Relaxed structures from a DFT study of atomic Ir adsorbed on Ir(111) precovered with 3.9 I per nm²

They can include metastable forms and reference structures, such as a clean host or a free molecule. Learned potentials proposed many of the starting structures, and made any amorphous part.

A slab (I4Ir97), relaxed in rev-vdW-DF2 with the first 64 atoms held:
101
Lattice="10.9144 0 0 -5.4572 9.4522 0 0 0 27.5" pbc="T T F"
Ir 1.364 0.788 6
Ir 4.093 0.788 6
Ir 6.822 0.788 6
Ir 9.55 0.788 6
Ir 0 3.151 6
Ir 2.729 3.151 6
Ir 5.457 3.151 6
Ir 8.186 3.151 6
Ir -1.364 5.514 6
Ir 1.364 5.514 6
Ir 4.093 5.514 6
Ir 6.822 5.514 6
Ir -2.729 7.877 6
Ir 0 7.877 6
Ir 2.729 7.877 6
Ir 5.457 7.877 6
Ir 0 0 8.228
Ir 2.729 0 8.228
Ir 5.457 0 8.228
Ir 8.186 0 8.228
Ir -1.364 2.363 8.228
Ir 1.364 2.363 8.228
Ir 4.093 2.363 8.228
Ir 6.822 2.363 8.228
Ir -2.729 4.726 8.228
Ir 0 4.726 8.228
Ir 2.729 4.726 8.228
Ir 5.457 4.726 8.228
Ir -4.093 7.089 8.228
Ir -1.364 7.089 8.228
Ir 1.364 7.089 8.228
Ir 4.093 7.089 8.228
Ir 0 1.575 10.456
Ir 2.729 1.575 10.456
Ir 5.457 1.575 10.456
Ir 8.186 1.575 10.456
Ir -1.364 3.938 10.456
Ir 1.364 3.938 10.456
Ir 4.093 3.938 10.456
Ir 6.822 3.938 10.456
Ir -2.729 6.301 10.456
Ir 0 6.301 10.456
Ir 2.729 6.301 10.456
Ir 5.457 6.301 10.456
Ir -4.093 8.665 10.456
Ir -1.364 8.665 10.456
Ir 1.364 8.665 10.456
Ir 4.093 8.665 10.456
Ir 1.364 0.788 12.684
Ir 4.093 0.788 12.684
Ir 6.822 0.788 12.684
Ir 9.55 0.788 12.684
Ir 0 3.151 12.684
Ir 2.729 3.151 12.684
Ir 5.457 3.151 12.684
Ir 8.186 3.151 12.684
Ir -1.364 5.514 12.684
Ir 1.364 5.514 12.684
Ir 4.093 5.514 12.684
Ir 6.822 5.514 12.684
Ir -2.729 7.877 12.684
Ir 0 7.877 12.684
Ir 2.729 7.877 12.684
Ir 5.457 7.877 12.684
Ir -1.361 2.358 14.906
Ir 1.367 2.369 14.908
Ir 4.099 2.361 14.896
Ir 6.831 2.371 14.909
Ir -2.728 4.729 14.896
Ir 0.011 4.729 14.897
Ir 2.731 4.731 14.893
Ir 5.466 4.731 14.895
Ir -4.087 7.103 14.923
Ir -1.357 7.073 14.946
Ir 1.372 7.103 14.924
Ir 4.102 7.081 14.944
Ir -2.731 9.446 14.902
Ir 2.73 9.447 14.901
Ir -5.451 9.451 14.896
Ir 0.009 9.45 14.897
Ir -0.018 1.609 17.102
Ir 2.759 1.576 17.071
Ir 5.449 1.583 17.071
Ir 8.226 1.6 17.108
Ir -1.351 3.94 17.071
Ir 1.38 3.885 17.095
Ir 4.105 3.903 17.066
Ir 6.835 3.888 17.093
Ir -2.684 6.315 17.111
Ir -0.021 6.322 17.114
Ir 2.772 6.307 17.099
Ir 5.437 6.308 17.1
Ir 4.103 8.644 17.104
Ir -4.065 8.687 17.134
Ir -1.355 8.682 17.077
Ir 1.351 8.689 17.13
Ir 9.586 0.608 19.197
I 6.822 5.449 19.323
I 1.394 5.452 19.323
I -4.367 9.381 19.776
I 1.696 9.416 19.759

A slab (I4Ir97), relaxed in rev-vdW-DF2 with the first 64 atoms held:
101
Lattice="10.9144 0 0 -5.4572 9.4522 0 0 0 27.5" pbc="T T F"
Ir 1.364 0.788 6
Ir 4.093 0.788 6
Ir 6.822 0.788 6
Ir 9.55 0.788 6
Ir 0 3.151 6
Ir 2.729 3.151 6
Ir 5.457 3.151 6
Ir 8.186 3.151 6
Ir -1.364 5.514 6
Ir 1.364 5.514 6
Ir 4.093 5.514 6
Ir 6.822 5.514 6
Ir -2.729 7.877 6
Ir 0 7.877 6
Ir 2.729 7.877 6
Ir 5.457 7.877 6
Ir 0 0 8.228
Ir 2.729 0 8.228
Ir 5.457 0 8.228
Ir 8.186 0 8.228
Ir -1.364 2.363 8.228
Ir 1.364 2.363 8.228
Ir 4.093 2.363 8.228
Ir 6.822 2.363 8.228
Ir -2.729 4.726 8.228
Ir 0 4.726 8.228
Ir 2.729 4.726 8.228
Ir 5.457 4.726 8.228
Ir -4.093 7.089 8.228
Ir -1.364 7.089 8.228
Ir 1.364 7.089 8.228
Ir 4.093 7.089 8.228
Ir 0 1.575 10.456
Ir 2.729 1.575 10.456
Ir 5.457 1.575 10.456
Ir 8.186 1.575 10.456
Ir -1.364 3.938 10.456
Ir 1.364 3.938 10.456
Ir 4.093 3.938 10.456
Ir 6.822 3.938 10.456
Ir -2.729 6.301 10.456
Ir 0 6.301 10.456
Ir 2.729 6.301 10.456
Ir 5.457 6.301 10.456
Ir -4.093 8.665 10.456
Ir -1.364 8.665 10.456
Ir 1.364 8.665 10.456
Ir 4.093 8.665 10.456
Ir 1.364 0.788 12.684
Ir 4.093 0.788 12.684
Ir 6.822 0.788 12.684
Ir 9.55 0.788 12.684
Ir 0 3.151 12.684
Ir 2.729 3.151 12.684
Ir 5.457 3.151 12.684
Ir 8.186 3.151 12.684
Ir -1.364 5.514 12.684
Ir 1.364 5.514 12.684
Ir 4.093 5.514 12.684
Ir 6.822 5.514 12.684
Ir -2.729 7.877 12.684
Ir 0 7.877 12.684
Ir 2.729 7.877 12.684
Ir 5.457 7.877 12.684
Ir 8.188 0.003 14.905
Ir 9.556 2.341 14.939
Ir 1.369 2.369 14.926
Ir 4.092 2.355 14.935
Ir 6.824 2.356 14.898
Ir 0.004 4.719 14.892
Ir 2.735 4.725 14.899
Ir 5.459 4.724 14.9
Ir 8.181 4.711 14.884
Ir -1.35 7.077 14.914
Ir 1.373 7.084 14.902
Ir 4.091 7.074 14.935
Ir 6.813 7.093 14.935
Ir -5.452 9.446 14.89
Ir -2.729 9.446 14.896
Ir 0.011 9.451 14.878
Ir -0.027 1.585 17.107
Ir 2.762 1.567 17.114
Ir 5.433 1.554 17.124
Ir -1.379 3.942 17.062
Ir 1.371 3.914 17.084
Ir 4.111 3.899 17.116
Ir 6.871 3.952 17.084
Ir -2.71 6.28 17.067
Ir -0.046 6.323 17.109
Ir 2.762 6.319 17.098
Ir -4.076 8.616 17.1
Ir -1.33 8.658 17.065
Ir 1.362 8.682 17.068
Ir 4.084 8.654 17.071
Ir 8.204 1.549 17.157
Ir 5.463 6.31 17.162
Ir 5.686 3.232 19.163
I 1.373 0.761 19.335
I 1.332 5.512 19.31
I 7.603 1.614 19.819
I 5.438 5.728 19.832

A slab (I4Ir97), relaxed in rev-vdW-DF2 with the first 64 atoms held:
101
Lattice="10.9144 0 0 -5.4572 9.4522 0 0 0 27.5" pbc="T T F"
Ir 1.364 0.788 6
Ir 4.093 0.788 6
Ir 6.822 0.788 6
Ir 9.55 0.788 6
Ir 0 3.151 6
Ir 2.729 3.151 6
Ir 5.457 3.151 6
Ir 8.186 3.151 6
Ir -1.364 5.514 6
Ir 1.364 5.514 6
Ir 4.093 5.514 6
Ir 6.822 5.514 6
Ir -2.729 7.877 6
Ir 0 7.877 6
Ir 2.729 7.877 6
Ir 5.457 7.877 6
Ir 0 0 8.228
Ir 2.729 0 8.228
Ir 5.457 0 8.228
Ir 8.186 0 8.228
Ir -1.364 2.363 8.228
Ir 1.364 2.363 8.228
Ir 4.093 2.363 8.228
Ir 6.822 2.363 8.228
Ir -2.729 4.726 8.228
Ir 0 4.726 8.228
Ir 2.729 4.726 8.228
Ir 5.457 4.726 8.228
Ir -4.093 7.089 8.228
Ir -1.364 7.089 8.228
Ir 1.364 7.089 8.228
Ir 4.093 7.089 8.228
Ir 0 1.575 10.456
Ir 2.729 1.575 10.456
Ir 5.457 1.575 10.456
Ir 8.186 1.575 10.456
Ir -1.364 3.938 10.456
Ir 1.364 3.938 10.456
Ir 4.093 3.938 10.456
Ir 6.822 3.938 10.456
Ir -2.729 6.301 10.456
Ir 0 6.301 10.456
Ir 2.729 6.301 10.456
Ir 5.457 6.301 10.456
Ir -4.093 8.665 10.456
Ir -1.364 8.665 10.456
Ir 1.364 8.665 10.456
Ir 4.093 8.665 10.456
Ir 1.364 0.788 12.684
Ir 4.093 0.788 12.684
Ir 6.822 0.788 12.684
Ir 9.55 0.788 12.684
Ir 0 3.151 12.684
Ir 2.729 3.151 12.684
Ir 5.457 3.151 12.684
Ir 8.186 3.151 12.684
Ir -1.364 5.514 12.684
Ir 1.364 5.514 12.684
Ir 4.093 5.514 12.684
Ir 6.822 5.514 12.684
Ir -2.729 7.877 12.684
Ir 0 7.877 12.684
Ir 2.729 7.877 12.684
Ir 5.457 7.877 12.684
Ir 0.005 0.001 14.901
Ir 9.56 2.344 14.94
Ir 1.355 2.362 14.936
Ir 4.112 2.352 14.912
Ir 6.829 2.357 14.895
Ir 0.009 4.711 14.888
Ir 2.735 4.719 14.894
Ir 5.464 4.75 14.913
Ir 8.187 4.718 14.888
Ir -4.094 7.091 14.912
Ir -1.341 7.072 14.908
Ir 1.369 7.089 14.916
Ir 4.095 7.084 14.942
Ir -2.735 9.444 14.882
Ir 0.01 9.451 14.884
Ir 2.74 9.451 14.897
Ir 2.759 1.554 17.07
Ir 5.417 1.596 17.105
Ir 8.213 1.593 17.092
Ir -1.379 3.932 17.075
Ir 1.379 3.888 17.089
Ir 4.116 3.915 17.065
Ir 6.843 3.948 17.069
Ir -2.693 6.265 17.072
Ir -0.04 6.303 17.105
Ir 2.76 6.284 17.098
Ir -3.953 8.633 17.096
Ir 1.351 8.639 17.075
Ir 4.011 8.64 17.083
Ir -1.362 8.655 17.057
Ir 5.482 6.296 17.239
Ir 0.026 1.554 17.251
Ir 5.482 8.583 19.069
I 6.796 0.81 19.324
I 1.364 5.509 19.327
I 0.137 1.536 19.985
I 5.589 6.181 19.975
